Relaxed structures: P6222 NbGe2(0001) on P63/mmc La(0001)

4 cells of NbGe2(0001) on 7 of La(0001), with [11-20] along [5-4-10]; the film is strained by +0.1% and +0.1% in the plane and +0.2% along its normal. The learned potential PET-MAD placed the film on the substrate, for up to three pairs of terminations. DFT then relaxed up to 6 Å on each side of the interface, with the rest of the substrate held and the rest of the film rigid, and the same atoms of each slab alone.

The interface (48 Ge, 28 La and 24 Nb atoms), relaxed in r2SCAN+rVV10:
100
Lattice="-1.8751 9.7435 0 -7.5005 -6.4957 0 0 0 35.84" pbc="T T F"
La -7.496 -4.337 6.59
La -5.621 -1.089 6.59
La -1.871 -1.089 6.59
La -7.496 2.159 6.59
La -3.746 2.159 6.59
La -5.621 5.407 6.59
La -1.871 5.407 6.59
La -5.613 -3.259 9.359
La -7.489 -0.012 9.359
La -3.738 -0.012 9.359
La -9.364 3.236 9.359
La -5.613 3.236 9.359
La -1.863 3.236 9.359
La -3.738 6.484 9.359
La -7.643 2.221 12.309
La -2.024 5.589 12.338
La -7.611 -4.225 12.438
La -2.012 -0.957 12.396
La -5.662 5.5 12.448
La -5.755 -0.833 12.498
La -3.848 2.479 12.574
La -7.434 4.351 15.157
La -3.957 -2.023 15.282
La -7.619 -2.225 15.435
La -1.773 1.155 15.441
La -5.436 1.143 15.614
La -1.791 7.708 15.553
La -4.016 4.58 15.722
Ge -8.791 3.54 17.827
Ge -5.103 -0.844 17.923
Ge -3.892 2.065 17.995
Ge -1.177 2.55 18.024
Ge -5.971 4.062 17.982
Ge -4.801 6.864 17.966
Ge -7.795 -1.147 18.115
Nb -5.894 -3.479 18.179
Nb -2.213 -0.192 18.205
Nb -6.867 1.433 18.255
Nb -3.016 4.694 18.294
Ge -2.191 7.384 18.307
Ge -7.333 -3.699 20.33
Ge -4.441 -3.191 20.307
Ge -3.63 -0.445 20.335
Ge -0.728 0.075 20.323
Ge -5.357 1.668 20.329
Nb -7.328 3.856 20.321
Ge -4.573 4.438 20.349
Nb -6.363 -1.011 20.403
Ge -8.247 1.202 20.427
Nb -2.623 2.261 20.38
Ge -1.626 4.918 20.428
Nb -3.597 7.109 20.464
Ge -6.864 -2.377 22.631
Nb -4.03 -1.825 22.627
Ge -5.88 0.363 22.626
Ge -3.109 0.864 22.613
Nb -0.282 1.434 22.621
Ge -7.788 2.533 22.635
Nb -4.965 3.048 22.628
Ge -2.133 3.593 22.645
Ge -6.83 5.238 22.592
Nb -1.219 6.308 22.65
Ge -3.058 8.5 22.638
Ge -4.06 5.73 22.651
Nb -5.904 -3.442 24.889
Ge -7.791 -1.304 24.888
Ge -4.957 -0.709 24.891
Nb -2.154 -0.194 24.889
Nb -6.842 1.43 24.889
Ge -4.041 1.944 24.888
Ge -1.206 2.539 24.891
Ge -8.729 3.568 24.888
Ge -5.894 4.163 24.891
Nb -3.092 4.678 24.889
Ge -4.978 6.816 24.888
Ge -2.144 7.411 24.891
Nb -6.374 -1.003 27.106
Nb -2.624 2.245 27.106
Nb -7.311 3.869 27.106
Nb -3.561 7.117 27.106
Ge -7.311 -3.666 27.157
Ge -4.494 -3.215 27.152
Ge -3.561 -0.418 27.157
Ge -0.744 0.033 27.152
Ge -8.249 1.206 27.157
Ge -5.432 1.657 27.152
Ge -4.499 4.454 27.157
Ge -1.682 4.904 27.152
Nb -4.034 -1.817 29.254
Nb -0.283 1.431 29.254
Nb -4.971 3.055 29.254
Nb -1.221 6.302 29.254
Ge -6.81 -2.334 29.486
Ge -5.942 0.336 29.482
Ge -3.06 0.914 29.486
Ge -7.748 2.538 29.486
Ge -2.192 3.584 29.482
Ge -6.88 5.208 29.482
Ge -3.998 5.786 29.486
Ge -3.129 8.456 29.482

The strained slab of P6222 NbGe2(0001) alone (48 Ge and 24 Nb atoms), relaxed in r2SCAN+rVV10:
72
Lattice="-1.8751 9.7435 0 -7.5005 -6.4957 0 0 0 25.6" pbc="T T F"
Ge -7.226 -1.783 7.043
Ge -4.571 -1.283 7.042
Ge -3.476 1.465 7.043
Ge -0.821 1.965 7.042
Ge -8.163 3.089 7.043
Ge -5.509 3.589 7.042
Ge -4.413 6.337 7.043
Ge -1.759 6.837 7.042
Nb -5.428 -3.968 7.26
Nb -1.678 -0.721 7.26
Nb -6.366 0.903 7.26
Nb -2.615 4.151 7.26
Ge -6.895 -4.22 9.364
Ge -3.145 -0.972 9.364
Ge -7.833 0.652 9.364
Ge -4.899 1.154 9.365
Ge -4.082 3.899 9.364
Ge -1.149 4.402 9.365
Ge -5.837 6.026 9.365
Ge -2.086 9.274 9.365
Nb -5.897 -1.533 9.469
Nb -2.146 1.715 9.469
Nb -6.834 3.339 9.469
Nb -3.084 6.587 9.469
Nb -7.302 -5.593 11.668
Ge -6.388 -2.912 11.667
Nb -3.552 -2.345 11.668
Nb -8.239 -0.721 11.668
Ge -5.403 -0.156 11.668
Ge -2.637 0.336 11.667
Ge -7.325 1.96 11.667
Nb -4.489 2.527 11.668
Ge -1.653 3.092 11.668
Ge -6.341 4.716 11.668
Ge -3.575 5.208 11.667
Ge -2.59 7.964 11.668
Nb -5.426 -3.969 13.927
Ge -7.312 -1.831 13.926
Ge -4.478 -1.236 13.929
Nb -1.675 -0.722 13.927
Nb -6.363 0.902 13.927
Ge -3.562 1.417 13.926
Ge -0.728 2.012 13.929
Ge -8.25 3.04 13.926
Ge -5.416 3.636 13.929
Nb -2.613 4.15 13.927
Ge -4.5 6.288 13.926
Ge -1.665 6.883 13.929
Nb -5.895 -1.53 16.144
Nb -2.145 1.718 16.144
Nb -6.833 3.341 16.144
Nb -3.083 6.589 16.144
Ge -6.833 -4.193 16.194
Ge -3.083 -0.945 16.194
Ge -7.771 0.679 16.194
Ge -4.954 1.129 16.19
Ge -4.02 3.927 16.194
Ge -1.203 4.377 16.19
Ge -5.891 6.001 16.19
Ge -2.141 9.249 16.19
Nb -7.305 -5.592 18.292
Nb -3.555 -2.344 18.292
Nb -8.243 -0.721 18.292
Nb -4.493 2.527 18.292
Ge -6.332 -2.861 18.524
Ge -5.464 -0.191 18.52
Ge -2.582 0.387 18.524
Ge -7.269 2.011 18.524
Ge -1.713 3.057 18.52
Ge -6.401 4.681 18.52
Ge -3.519 5.259 18.524
Ge -2.651 7.929 18.52
